Relaxed surfaces of NbHf2C3 (P-3m1)

Miller indices refer to the conventional cell with roughly a = 3.2 Å, c = 8.0 Å. A slab's termination, or an adsorbate's site, needn't be the most stable one. Unless it was free, the lattice is the bulk crystal's, which may come from another functional.

A (10-12) slab (12 C, 8 Hf and 4 Nb atoms), relaxed in RPBE:
24
Lattice="3.2625 0 0 0 9.7951 0 0 0 21.985" pbc="T T F"
C 0 3.266 7.467
C 0 6.585 7.54
C 0 9.719 7.516
Hf 1.631 1.614 7.572
Hf 1.631 4.919 7.606
Nb 1.631 8.141 7.727
C 1.631 1.632 9.8
Hf 0 3.297 9.847
C 1.631 4.936 9.822
C 1.631 8.132 9.81
Hf 0 0.001 9.867
Nb 0 6.502 9.897
Hf 1.631 1.645 12.118
Nb 1.631 4.938 12.088
Hf 1.631 8.143 12.138
C 0 0.013 12.185
C 0 3.308 12.175
C 0 6.504 12.163
Nb 0 3.299 14.258
Hf 0 0.031 14.414
C 1.631 4.855 14.445
Hf 0 6.521 14.379
C 1.631 1.722 14.469
C 1.631 8.174 14.518

A (10-12) slab with H added as an adsorbate (24 C, 1 H, 16 Hf and 8 Nb atoms), relaxed in RPBE with the first 24 atoms held:
49
Lattice="6.525 0 0 0 9.7951 0 0 0 21.985" pbc="T T F"
C 0 3.266 6.217
C 3.262 3.266 6.217
Hf 1.631 1.614 6.322
Hf 4.894 1.614 6.322
C 0 6.585 6.29
C 3.262 6.585 6.29
C 0 9.719 6.266
C 3.262 9.719 6.266
Hf 1.631 4.919 6.356
Hf 4.894 4.919 6.356
Nb 1.631 8.141 6.477
Nb 4.894 8.141 6.477
Hf 0 0.001 8.617
Hf 3.262 0.001 8.617
C 1.631 1.632 8.55
C 4.894 1.632 8.55
Hf 0 3.297 8.597
Hf 3.262 3.297 8.597
C 1.631 4.936 8.572
C 4.894 4.936 8.572
Nb 0 6.502 8.647
Nb 3.262 6.502 8.647
C 1.631 8.132 8.56
C 4.894 8.132 8.56
Nb 1.631 4.926 10.841
Nb 4.894 4.93 10.831
C 0.004 0.008 10.948
C 3.258 0.008 10.948
Hf 1.631 1.648 10.862
Hf 4.894 1.657 10.855
C 0.002 3.307 10.925
C 3.26 3.307 10.925
C 0.002 6.503 10.922
C 3.26 6.503 10.922
Hf 1.631 8.142 10.887
Hf 4.894 8.146 10.885
Nb 0.004 3.294 13.005
Nb 3.258 3.294 13.005
Hf 3.294 0.068 13.147
Hf 6.493 0.068 13.147
Hf 3.293 6.48 13.11
Hf 6.494 6.48 13.11
C 1.631 1.723 13.218
C 4.894 1.714 13.224
C 1.631 4.85 13.19
C 4.894 4.85 13.2
C 1.631 8.169 13.328
C 4.894 8.17 13.263
H 1.631 8.183 14.454
